Relaxed point defects in C2H3ON2 (Cmcm)

Each is one defect in a periodic cell, named by the atoms that it adds and removes. Nearby atoms may have rearranged, and its site needn't be the most stable one. Unless it was free, the lattice is the bulk crystal's, which may come from another functional.

One C vacancy (C31H48N32O16, charge -2), loosely relaxed in r2SCAN+rVV10:
127
Lattice="7.4033 -6.9974 0 -7.4033 -6.9974 0 0 0 -10.5477" pbc="T T T"
O -0.118 -8.905 -10.151
O -3.409 -5.442 -10.189
H -5.302 -6.198 -10.109
O 3.799 -5.455 -10.147
O -0.205 -2.069 -10.121
C 0.241 -12.725 -9.948
C 3.532 -9.185 -9.815
C -3.794 -9.01 -9.818
C 0.159 -5.549 -9.833
H 5.617 -5.595 -9.594
H 1.493 -9.553 -9.527
H -1.747 -9.365 -9.537
N -6.098 -6.315 -9.49
H -1.899 -5.774 -9.539
H 2.216 -5.836 -9.524
H -1.805 -2.343 -9.483
H 1.551 -2.112 -9.404
N -0.89 -12.718 -9.132
N 2.44 -9.624 -9.137
N 4.645 -9.513 -9.126
N -2.688 -9.392 -9.127
N -0.951 -5.871 -9.128
N 1.263 -5.928 -9.136
N 2.503 -2.388 -9.137
H 2.382 -11.354 -7.917
H -2.572 -11.098 -7.912
C 2.784 -10.333 -7.915
C -3.018 -10.103 -7.911
H -1.11 -7.579 -7.917
H 1.343 -7.635 -7.916
H 5.542 -7.08 -7.9
C -0.644 -6.592 -7.912
C 0.925 -6.627 -7.913
C 6.475 -6.499 -7.905
H -2.556 -4.216 -7.91
H 2.365 -4.077 -7.912
C -3.051 -3.246 -7.914
C 2.817 -3.085 -7.911
H -0.065 -0.17 -7.905
N -0.879 -12.706 -6.685
N 2.436 -9.62 -6.696
N 4.643 -9.505 -6.707
N -2.688 -9.391 -6.695
N -0.952 -5.882 -6.691
N 1.26 -5.937 -6.684
N 2.504 -2.391 -6.683
H 1.555 -2.101 -6.425
H 1.49 -9.551 -6.306
H -1.747 -9.365 -6.285
H -1.902 -5.779 -6.288
H 2.214 -5.837 -6.298
H -1.808 -2.355 -6.337
N -6.128 -6.424 -6.245
H 5.627 -5.553 -6.237
C 3.528 -9.18 -6.019
C -3.793 -9.011 -6.003
C 0.157 -5.562 -5.982
C 0.234 -12.756 -5.847
O -0.117 -8.907 -5.67
O -3.424 -5.429 -5.657
O 3.801 -5.436 -5.679
O -0.219 -2.128 -5.68
H -5.335 -6.299 -5.623
O 3.512 -8.57 -4.918
O -3.784 -8.441 -4.885
O 0.164 -5.023 -4.852
O 0.099 -12.086 -4.712
C -0.108 -8.351 -4.552
C -3.535 -4.861 -4.556
C 3.869 -4.888 -4.556
C -0.162 -1.572 -4.567
H -1.411 -11.766 -4.257
H -5.521 -8.329 -4.299
H 1.95 -8.147 -4.253
H 5.231 -8.09 -4.27
H 1.749 -11.796 -4.243
H -2.159 -8.031 -4.247
H 1.834 -4.501 -4.235
H -1.524 -4.402 -4.215
N -2.399 -11.618 -3.866
N 6.176 -8.088 -3.871
N -1.206 -7.951 -3.858
N 1.007 -8.024 -3.853
N -4.688 -4.634 -3.87
N 2.784 -4.459 -3.852
N -2.484 -4.338 -3.862
N 0.97 -1.39 -3.83
H -6.163 -6.638 -2.676
C -2.684 -10.904 -2.634
C 2.958 -10.9 -2.644
H 2.383 -9.971 -2.634
H -2.17 -9.94 -2.631
C -6.692 -7.593 -2.644
C 6.561 -7.429 -2.641
C -0.865 -7.252 -2.637
C 0.705 -7.3 -2.639
H 6.23 -6.393 -2.633
H 1.175 -6.315 -2.641
H -1.275 -6.241 -2.639
C 3.155 -3.782 -2.634
C -2.893 -3.681 -2.647
H 2.792 -2.754 -2.629
H -2.602 -2.634 -2.65
N -2.401 -11.625 -1.405
N 6.177 -8.11 -1.418
N 1.005 -8.017 -1.42
N -1.206 -7.947 -1.414
N -4.68 -4.656 -1.428
N 2.782 -4.469 -1.422
N -2.48 -4.331 -1.429
N 0.98 -1.313 -1.418
H -1.521 -4.39 -1.075
H -1.411 -11.782 -1.016
H 1.761 -11.82 -1.049
H -5.504 -8.265 -0.962
H 1.95 -8.145 -1.024
H 5.235 -8.102 -1.015
H -2.159 -8.029 -1.027
H 1.832 -4.506 -1.036
C -0.108 -8.347 -0.721
C -3.525 -4.87 -0.74
C 3.867 -4.899 -0.72
C -0.15 -1.532 -0.697
O 0.095 -12.111 -0.564
O 3.515 -8.576 -0.368
O -3.784 -8.438 -0.388
O 0.166 -5.001 -0.412

One C vacancy (C31H48N32O16, charge -4), loosely relaxed in r2SCAN+rVV10:
127
Lattice="7.4033 -6.9974 0 -7.4033 -6.9974 0 0 0 -10.5477" pbc="T T T"
H -5.445 -6.045 -10.31
C 3.62 -9.825 -10.184
O 3.805 -5.411 -10.171
O -0.082 -2.102 -10.155
O -0.201 -9.022 -10.135
C 0.113 -12.655 -9.993
O -3.445 -5.266 -10.013
C -3.809 -8.986 -9.787
H -2.472 -5.476 -9.799
C 0.151 -5.524 -9.84
H 1.646 -10.355 -9.64
N -6.176 -6.191 -9.618
H 5.512 -5.627 -9.56
H -1.767 -2.674 -9.56
H -1.75 -9.302 -9.526
H 2.193 -5.915 -9.545
H 1.537 -2.22 -9.436
N 2.463 -9.894 -9.249
N -0.982 -5.874 -9.235
N -2.717 -2.584 -9.2
N -0.974 -12.702 -9.12
N -2.694 -9.343 -9.098
N 1.277 -5.851 -9.087
N 2.497 -2.363 -9.088
H 1.292 -7.703 -8.083
C 2.878 -10.476 -7.99
H -1.163 -7.527 -7.952
C 0.912 -6.683 -7.973
C -0.655 -6.561 -8.007
C -2.978 -3.32 -7.99
H -0.007 -0.123 -7.964
H 2.537 -11.508 -7.857
H -2.543 -11.058 -7.903
C -3.008 -10.07 -7.893
H 5.604 -7.198 -7.935
C 6.477 -6.534 -7.926
H -2.458 -4.276 -7.935
H 2.393 -4.086 -7.911
C 2.828 -3.085 -7.884
N 2.491 -9.681 -6.801
N -0.934 -5.802 -6.778
N -2.71 -2.56 -6.769
N -0.915 -12.781 -6.681
N -2.683 -9.37 -6.665
N 1.255 -6.14 -6.663
N 2.508 -2.421 -6.635
H 1.549 -9.61 -6.419
H -1.777 -2.362 -6.398
H -1.737 -9.296 -6.27
N -6.088 -6.234 -6.35
H 2.21 -5.967 -6.324
H -1.866 -5.73 -6.335
H 1.554 -2.173 -6.349
H 5.59 -5.657 -6.225
C 3.565 -9.225 -6.118
C -3.79 -9.028 -5.961
C 0.173 -5.621 -6.029
C 0.227 -12.704 -5.884
H -5.284 -6.063 -5.755
O 3.796 -5.426 -5.681
O -0.159 -2.022 -5.661
O -0.119 -8.886 -5.628
O -3.358 -5.563 -5.496
O 3.532 -8.587 -5.025
O 0.198 -5.074 -4.893
O -3.783 -8.479 -4.834
O 0.052 -12.095 -4.724
C 3.831 -4.859 -4.563
C -0.068 -8.337 -4.506
C -0.155 -1.46 -4.547
C -3.475 -4.932 -4.427
H -1.467 -11.715 -4.25
H 5.208 -8.162 -4.253
H -5.519 -8.119 -4.269
H 1.826 -11.842 -4.17
H 1.989 -8.28 -4.223
H -2.085 -7.896 -4.185
H 1.781 -4.591 -4.249
H -1.49 -4.435 -4.111
N -2.451 -11.542 -3.876
N 2.731 -4.459 -3.874
N 1.064 -8.172 -3.775
N 6.144 -8.103 -3.834
N -1.123 -7.796 -3.844
N -4.638 -4.718 -3.753
N -2.446 -4.351 -3.762
N 0.954 -1.142 -3.839
H 2.424 -9.94 -2.698
H -2.299 -9.837 -2.657
H -2.644 -2.587 -2.664
C 2.98 -10.87 -2.578
C -2.761 -10.827 -2.642
C -6.762 -7.434 -2.612
C 6.477 -7.419 -2.593
C -0.736 -7.231 -2.561
H 1.377 -6.483 -2.554
H -6.322 -6.437 -2.59
H 6.05 -6.417 -2.578
C 3.071 -3.776 -2.644
C -2.889 -3.64 -2.571
H 2.66 -2.766 -2.639
C 0.824 -7.425 -2.544
H -1.062 -6.193 -2.468
N -2.441 -11.518 -1.415
N 6.157 -8.133 -1.37
N -1.159 -8.008 -1.425
N 2.725 -4.489 -1.445
N 0.981 -1.197 -1.436
N 1.071 -8.155 -1.32
N -4.686 -4.524 -1.316
N -2.467 -4.234 -1.331
H -1.387 -11.718 -0.984
H 1.778 -11.346 -0.955
H 5.188 -8.287 -0.998
H -5.505 -8.116 -0.98
H -2.082 -7.911 -0.989
H 1.773 -4.569 -1.026
H -1.565 -3.947 -0.953
H 2.059 -8.413 -0.941
C -0.09 -8.445 -0.683
C 3.839 -4.854 -0.745
C -0.122 -1.517 -0.703
O -0.122 -12.033 -0.594
O 3.521 -8.824 -0.556
O -3.813 -8.431 -0.36
O 0.26 -4.964 -0.423
C -3.582 -4.233 -0.391

One C vacancy (C31H48N32O16, charge -1, atomic moments summing to 0.8 μB), loosely relaxed in r2SCAN+rVV10:
127
Lattice="7.4033 -6.9974 0 -7.4033 -6.9974 0 0 0 -10.5477" pbc="T T T"
O -0.088 -8.923 -10.149
O -3.498 -5.434 -10.121
O 3.806 -5.422 -10.141
O -0.123 -2.049 -10.139
C 3.591 -9.145 -9.819
C -3.777 -9.015 -9.824
C 0.147 -5.547 -9.833
C 0.181 -12.74 -9.718
H 5.521 -5.733 -9.596
H 1.536 -9.45 -9.526
H -1.723 -9.322 -9.528
H -5.245 -5.869 -9.451
H -1.916 -5.777 -9.523
H 2.201 -5.833 -9.519
H -1.75 -2.36 -9.491
H 1.565 -2.197 -9.45
N -1.018 -12.998 -9.126
N 2.483 -9.526 -9.133
N 4.699 -9.493 -9.126
N -2.669 -9.383 -9.129
N -6.144 -6.227 -9.116
N -0.965 -5.872 -9.129
N 1.249 -5.924 -9.134
N 2.525 -2.393 -9.137
H 2.378 -11.234 -7.909
H -2.547 -11.09 -7.91
C 2.814 -10.232 -7.91
C -2.991 -10.092 -7.911
H -1.121 -7.574 -7.911
H 1.334 -7.627 -7.912
H 5.279 -7.236 -7.913
C 6.268 -6.774 -7.912
C -0.656 -6.587 -7.91
C 0.911 -6.621 -7.911
H -2.562 -4.197 -7.908
H 2.398 -4.083 -7.911
C -3.021 -3.209 -7.91
C 2.846 -3.089 -7.911
H -0.369 -0.554 -7.913
N -1.018 -13.004 -6.694
N 2.481 -9.522 -6.69
N 4.699 -9.49 -6.695
N -2.668 -9.379 -6.695
N -6.143 -6.246 -6.695
N -0.964 -5.874 -6.689
N 1.247 -5.927 -6.685
N 2.523 -2.392 -6.686
H -5.246 -5.878 -6.368
H 1.564 -2.195 -6.374
H 1.535 -9.447 -6.296
H -1.723 -9.321 -6.294
H -1.916 -5.778 -6.298
H 2.2 -5.832 -6.303
H -1.749 -2.358 -6.329
H 5.521 -5.729 -6.23
C 0.181 -12.749 -6.1
C 3.59 -9.139 -6.006
C -3.777 -9.014 -6.001
C 0.147 -5.549 -5.984
O -0.089 -8.927 -5.671
O -3.498 -5.429 -5.703
O 3.807 -5.415 -5.685
O -0.125 -2.053 -5.679
O 0.171 -12.131 -4.962
O 3.583 -8.559 -4.891
O -3.769 -8.447 -4.881
O 0.157 -5.003 -4.857
C -0.08 -8.367 -4.553
C -3.565 -4.913 -4.569
C 3.853 -4.87 -4.561
C -0.104 -1.497 -4.561
H 1.757 -11.816 -4.295
H -1.469 -11.713 -4.276
H -5.456 -8.179 -4.284
H 5.257 -8.141 -4.261
H -2.135 -8.048 -4.251
H 1.981 -8.151 -4.247
H -1.538 -4.497 -4.235
H 1.819 -4.515 -4.232
N -2.414 -11.586 -3.866
N 6.202 -8.104 -3.859
N -1.182 -7.978 -3.859
N 1.035 -8.039 -3.854
N -4.706 -4.697 -3.865
N -2.492 -4.47 -3.858
N 2.773 -4.456 -3.853
N 1.013 -1.19 -3.852
C 2.954 -10.968 -2.637
C -2.696 -10.869 -2.636
H 2.417 -10.015 -2.635
H -2.195 -9.9 -2.634
C -6.695 -7.459 -2.638
C 6.545 -7.408 -2.637
C -0.839 -7.28 -2.637
C 0.73 -7.32 -2.638
H -6.224 -6.475 -2.642
H 6.134 -6.399 -2.637
H -1.258 -6.274 -2.638
H 1.194 -6.331 -2.64
C -2.887 -3.808 -2.637
C 3.139 -3.772 -2.636
H -2.551 -2.773 -2.636
H 2.763 -2.749 -2.633
N -2.414 -11.589 -1.407
N 6.204 -8.105 -1.416
N -1.182 -7.976 -1.415
N 1.034 -8.034 -1.419
N -4.706 -4.703 -1.411
N -2.492 -4.473 -1.417
N 2.771 -4.463 -1.423
N 1.012 -1.181 -1.42
H 1.757 -11.818 -0.98
H -1.468 -11.714 -0.996
H -5.456 -8.175 -0.99
H 1.981 -8.15 -1.029
H 5.259 -8.143 -1.014
H -2.134 -8.049 -1.024
H -1.538 -4.498 -1.038
H 1.817 -4.519 -1.043
C -0.08 -8.363 -0.72
C -3.565 -4.916 -0.707
C 3.853 -4.875 -0.717
C -0.103 -1.49 -0.708
O 3.584 -8.568 -0.388
O -3.769 -8.449 -0.397
O 0.157 -5.001 -0.412
O 0.17 -12.129 -0.312

One H vacancy (C32H47N32O16, charge +1), loosely relaxed in r2SCAN+rVV10:
127
Lattice="7.4033 -6.9974 0 -7.4033 -6.9974 0 0 0 -10.5477" pbc="T T T"
O 0.008 -2.086 -10.168
O -0.005 -8.939 -10.114
O -3.645 -5.476 -10.144
O 3.568 -5.44 -10.128
C -0.017 -5.669 -9.93
C -0.019 -12.61 -9.837
C -3.684 -9.041 -9.839
C 3.69 -9.046 -9.831
H -2.092 -5.806 -9.571
H -1.625 -9.314 -9.527
H 1.627 -9.29 -9.511
H -5.365 -5.886 -9.52
H 5.331 -5.911 -9.517
H 2.148 -5.747 -9.509
H -1.657 -2.363 -9.528
H 1.659 -2.336 -9.531
N -1.117 -5.852 -9.174
N 1.09 -12.952 -9.133
N -4.793 -9.392 -9.136
N -2.575 -9.365 -9.127
N 2.58 -9.376 -9.131
N 4.797 -9.407 -9.131
N 1.153 -5.965 -9.136
N 6.277 -5.97 -9.133
H -2.438 -11.069 -7.908
H 2.44 -11.078 -7.912
C -2.889 -10.075 -7.907
C 2.897 -10.086 -7.914
H -6.182 -7.654 -7.912
H 6.168 -7.671 -7.911
H -0.982 -7.529 -7.913
C -6.633 -6.662 -7.911
C 6.608 -6.673 -7.912
C -0.751 -6.45 -7.915
C 0.728 -6.205 -7.908
H -2.516 -4.111 -7.909
H 2.526 -4.093 -7.911
C -2.941 -3.107 -7.907
C 2.947 -3.086 -7.914
N 1.091 -12.953 -6.689
N -4.789 -9.39 -6.69
N -2.571 -9.364 -6.689
N 2.584 -9.375 -6.695
N 4.801 -9.408 -6.685
N 1.156 -5.966 -6.683
N 6.279 -5.969 -6.69
N -1.115 -5.854 -6.653
H -1.621 -9.313 -6.29
H 1.631 -9.29 -6.315
H -5.364 -5.887 -6.302
H 5.332 -5.912 -6.306
H -2.09 -5.807 -6.254
H 2.151 -5.748 -6.311
H -1.653 -2.364 -6.288
H 1.663 -2.336 -6.294
C -0.018 -12.611 -5.985
C -3.682 -9.04 -5.983
C 3.691 -9.046 -5.99
C -0.016 -5.67 -5.893
O 0.001 -8.938 -5.707
O -3.643 -5.477 -5.678
O 3.572 -5.444 -5.694
O 0.014 -2.086 -5.652
O -0.024 -12.062 -4.86
O 3.703 -8.5 -4.861
O -3.685 -8.509 -4.849
O 0.046 -5.254 -4.745
C 0.005 -8.429 -4.561
C -3.693 -4.915 -4.554
C 3.646 -4.901 -4.557
C 0.007 -1.492 -4.543
H -1.674 -11.753 -4.278
H 1.637 -11.714 -4.264
H -5.338 -8.177 -4.245
H -2.055 -8.159 -4.239
H 2.071 -8.177 -4.248
H 5.351 -8.195 -4.247
H -1.657 -4.58 -4.192
H 1.625 -4.556 -4.175
N -1.1 -8.084 -3.855
N 1.117 -8.099 -3.861
N 4.786 -4.667 -3.865
N -4.821 -4.628 -3.863
N -2.612 -4.485 -3.855
N 2.586 -4.438 -3.856
N -1.102 -1.129 -3.854
N 1.114 -1.113 -3.858
C -2.871 -10.927 -2.638
C 2.863 -10.899 -2.638
H -2.326 -9.982 -2.638
H 2.354 -9.935 -2.638
C -6.624 -7.402 -2.641
C -0.774 -7.382 -2.634
C 0.795 -7.394 -2.639
C 6.617 -7.413 -2.633
H -6.184 -6.405 -2.64
H -1.214 -6.384 -2.635
H 1.246 -6.399 -2.638
H 6.161 -6.424 -2.634
C -2.98 -3.796 -2.639
C 2.978 -3.772 -2.636
H -2.599 -2.776 -2.639
H 2.632 -2.739 -2.637
N -1.104 -8.083 -1.412
N 1.113 -8.099 -1.415
N 4.784 -4.664 -1.408
N -4.821 -4.629 -1.414
N -2.616 -4.482 -1.421
N 2.583 -4.44 -1.419
N -1.106 -1.132 -1.416
N 1.109 -1.11 -1.42
H -1.66 -4.577 -1.083
H 1.622 -4.556 -1.099
H -1.676 -11.75 -0.995
H 1.636 -11.715 -1.013
H -5.343 -8.175 -1.032
H -2.059 -8.16 -1.031
H 2.067 -8.176 -1.027
H 5.346 -8.196 -1.023
C 0.003 -8.428 -0.711
C -3.694 -4.915 -0.72
C 3.644 -4.898 -0.718
C 0.006 -1.491 -0.73
O 0.043 -5.252 -0.529
O -0.024 -12.06 -0.415
O -3.691 -8.51 -0.425
O 3.697 -8.5 -0.412

One H vacancy (C32H47N32O16, charge -1), loosely relaxed in r2SCAN+rVV10:
127
Lattice="7.4033 -6.9974 0 -7.4033 -6.9974 0 0 0 -10.5477" pbc="T T T"
O 0 -8.971 -10.156
O 0.037 -1.899 -10.174
O 3.705 -5.48 -10.111
O -3.697 -5.439 -10.099
C 0.013 -12.571 -9.807
C -3.694 -9.068 -9.835
C 3.717 -9.088 -9.836
C 0 -5.611 -9.819
H -1.639 -9.358 -9.529
H 1.661 -9.376 -9.533
H 2.049 -5.928 -9.507
H 5.371 -5.933 -9.52
H -2.071 -5.805 -9.501
H -5.33 -5.745 -9.463
H -1.631 -2.342 -9.527
H 1.652 -2.307 -9.526
N 1.123 -12.814 -9.062
N -4.803 -9.414 -9.137
N -2.59 -9.44 -9.14
N 2.609 -9.445 -9.141
N 4.828 -9.419 -9.131
N 1.094 -6.023 -9.136
N 6.324 -6.017 -9.143
N -1.117 -5.918 -9.116
H -2.485 -11.156 -7.932
H 2.499 -11.128 -7.886
C -2.921 -10.156 -7.925
C 2.939 -10.132 -7.908
H 1.161 -7.7 -7.873
H 6.307 -7.697 -7.885
H -1.295 -7.607 -7.878
C 0.753 -6.689 -7.895
C 6.658 -6.665 -7.89
C -0.813 -6.628 -7.885
H -2.458 -4.127 -7.903
H 2.465 -4.138 -7.939
C -2.901 -3.132 -7.908
C 2.915 -3.145 -7.925
H -6.061 -7.483 -7.8
C -6.587 -6.526 -7.831
N -2.591 -9.462 -6.699
N -4.807 -9.449 -6.698
N 2.609 -9.4 -6.704
N 4.824 -9.416 -6.692
N 1.107 -5.953 -6.706
N 6.23 -5.958 -6.713
N -1.115 -5.895 -6.676
N 1.039 -12.769 -6.615
H -1.64 -9.392 -6.305
H 1.671 -9.398 -6.282
H 2.056 -5.886 -6.307
H 5.273 -5.938 -6.345
H -2.088 -5.806 -6.254
H -1.633 -2.36 -6.292
H 1.647 -2.376 -6.303
H -5.445 -5.703 -6.15
C -0.127 -12.506 -5.956
C -3.696 -9.12 -5.989
C 3.714 -9.079 -5.987
C 0.012 -5.555 -6.007
O -0.005 -8.96 -5.701
O -3.594 -5.579 -5.704
O 0.014 -1.964 -5.694
O 3.634 -5.476 -5.643
O -0.242 -11.954 -4.852
O -3.695 -8.598 -4.854
O 3.714 -8.528 -4.863
O 0.059 -4.965 -4.904
C 0.002 -8.42 -4.571
C 0.009 -1.401 -4.572
C -3.683 -5.033 -4.541
C 3.648 -4.923 -4.515
H -1.684 -11.674 -4.258
H 2.063 -8.164 -4.251
H -5.349 -8.107 -4.265
H -2.051 -8.137 -4.257
H 5.35 -8.125 -4.27
H -1.613 -4.58 -4.288
H 1.596 -4.615 -4.224
N -1.105 -8.091 -3.855
N 1.108 -8.039 -3.887
N 6.304 -8.004 -3.902
N -4.795 -4.758 -3.895
N 1.113 -1.085 -3.852
N -2.525 -4.667 -3.84
N 2.544 -4.563 -3.813
N 4.761 -4.587 -3.83
H -6.175 -6.285 -2.792
C 2.954 -10.992 -2.725
H 2.486 -10.004 -2.747
C 0.789 -7.357 -2.655
C -6.617 -7.279 -2.686
C -0.777 -7.349 -2.654
C 6.626 -7.306 -2.678
H -1.229 -6.356 -2.684
H 6.167 -6.318 -2.668
C -2.882 -3.933 -2.666
H -2.469 -2.923 -2.663
C -2.949 -10.856 -2.623
H -2.499 -9.864 -2.64
H 1.237 -6.362 -2.64
C 2.887 -3.851 -2.602
H 2.447 -2.853 -2.596
N -1.088 -1.039 -1.463
N 1.111 -8.081 -1.44
N -1.102 -8.033 -1.419
N -6.281 -7.909 -1.423
N -4.785 -4.64 -1.447
N -2.577 -4.594 -1.399
N 2.583 -4.557 -1.373
N 4.789 -4.552 -1.393
H 1.668 -11.715 -1.073
H 2.063 -8.194 -1.068
H 5.369 -8.147 -1.077
H -5.329 -8.01 -1.051
H -1.658 -11.649 -1.022
H -2.051 -8.106 -1.028
H -1.637 -4.669 -0.998
H 1.633 -4.66 -0.983
C 0.004 -8.415 -0.734
C -3.694 -4.932 -0.712
C 3.693 -4.915 -0.683
C 0.027 -1.336 -0.75
O -0.01 -12.032 -0.39
O -3.69 -8.504 -0.405
O 3.716 -8.538 -0.414
O 0.022 -5.043 -0.39

One H vacancy (C32H47N32O16, charge -3), loosely relaxed in r2SCAN+rVV10:
127
Lattice="7.4033 -6.9974 0 -7.4033 -6.9974 0 0 0 -10.5477" pbc="T T T"
C -3.693 -9.76 -10.219
O -0.069 -1.981 -10.156
O 0.104 -9.046 -10.147
O -3.705 -5.405 -10.146
O 3.691 -5.209 -9.886
C 0.017 -12.528 -9.84
C 3.717 -9.089 -9.806
C -0.006 -5.557 -9.841
H -1.665 -9.874 -9.614
H 5.292 -5.688 -9.556
H 1.679 -2.822 -9.619
H 1.661 -9.387 -9.522
H -5.354 -5.866 -9.489
H -2.042 -5.924 -9.518
H 2.126 -5.685 -9.543
H -1.63 -2.356 -9.518
N 2.596 -2.573 -9.252
N -1.127 -12.903 -9.214
N -2.575 -9.596 -9.249
N 1.137 -5.923 -9.209
N 1.104 -12.855 -9.081
N 2.609 -9.452 -9.111
N 4.83 -9.423 -9.101
N -1.096 -5.938 -9.113
C -2.924 -10.214 -7.998
H -1.144 -7.703 -7.987
H 1.321 -7.601 -7.959
H 6.145 -7.612 -8.004
C 0.838 -6.623 -7.973
C 6.569 -6.607 -7.975
C 2.926 -3.202 -8.001
H -2.529 -11.222 -7.877
H 2.499 -11.133 -7.856
C 2.937 -10.135 -7.88
H -6.21 -7.586 -7.902
C -0.732 -6.693 -7.938
C -6.667 -6.594 -7.894
H 2.513 -4.203 -7.885
H -2.462 -4.137 -7.885
C -2.899 -3.137 -7.885
N -4.804 -9.415 -6.801
N -2.589 -9.433 -6.797
N 1.147 -5.887 -6.763
N 6.178 -5.923 -6.766
N 2.612 -9.398 -6.674
N 4.827 -9.431 -6.661
N -1.072 -6.041 -6.686
N 0.992 -12.894 -6.645
H -1.658 -9.39 -6.376
H 5.228 -5.882 -6.376
H 1.669 -2.369 -6.38
H 1.674 -9.378 -6.25
H -2.042 -5.904 -6.311
H 2.084 -5.813 -6.33
H -1.627 -2.33 -6.275
H -5.482 -5.796 -6.213
C -3.695 -9.099 -6.094
C -0.157 -12.546 -5.997
C 3.719 -9.083 -5.956
C 0.033 -5.594 -6.043
O 0.025 -8.923 -5.66
O -3.603 -5.505 -5.74
O -0.013 -1.917 -5.665
O 3.624 -5.531 -5.54
O -3.694 -8.559 -4.957
O -0.244 -12.001 -4.891
O 0.039 -5 -4.941
O 3.721 -8.525 -4.837
C -3.687 -4.964 -4.579
C -0.012 -8.383 -4.532
C 0.026 -1.366 -4.538
C 3.637 -4.964 -4.409
H -1.602 -4.605 -4.308
H -1.725 -11.703 -4.171
H -5.32 -8.205 -4.246
H -2.073 -8.24 -4.232
H 2.019 -8.022 -4.19
H 5.396 -7.99 -4.213
H 1.61 -4.635 -4.142
N -4.806 -4.645 -3.963
N 1.057 -7.88 -3.865
N 6.358 -7.872 -3.873
N -2.522 -4.651 -3.866
N -1.138 -8.172 -3.801
N 1.149 -1.149 -3.811
N 2.538 -4.607 -3.708
N 4.749 -4.637 -3.725
C 2.961 -10.937 -2.76
H 2.512 -9.938 -2.743
H -2.543 -9.832 -2.673
H -5.998 -6.406 -2.674
C -2.869 -3.902 -2.692
H -2.442 -2.895 -2.702
C -6.517 -7.365 -2.607
C -0.873 -7.425 -2.579
C 0.692 -7.289 -2.592
C 6.726 -7.246 -2.618
H -1.403 -6.471 -2.602
H 6.35 -6.225 -2.558
H 2.496 -2.807 -2.644
C -2.958 -10.829 -2.538
H 1.06 -6.264 -2.515
C 2.893 -3.813 -2.522
N -4.781 -4.617 -1.501
N -1.058 -1.007 -1.451
N -6.24 -8.053 -1.357
N 1.082 -8.059 -1.438
N -2.573 -4.547 -1.424
N -2.602 -11.442 -1.283
N -1.143 -8.138 -1.344
N 2.562 -4.425 -1.263
H 1.673 -11.676 -1.107
H -2.131 -8.368 -0.993
H -5.262 -8.295 -1.012
H 2.026 -8.047 -1.037
H 5.405 -7.991 -1.044
H -1.634 -4.634 -1.006
H -1.685 -11.17 -0.933
H 1.651 -4.164 -0.89
C -3.694 -4.9 -0.752
C 0.007 -8.466 -0.703
C 0.02 -1.4 -0.712
O -3.683 -8.81 -0.64
O 0.095 -11.969 -0.406
O 3.718 -8.547 -0.383
O -0.08 -4.96 -0.388
C 3.691 -4.262 -0.313
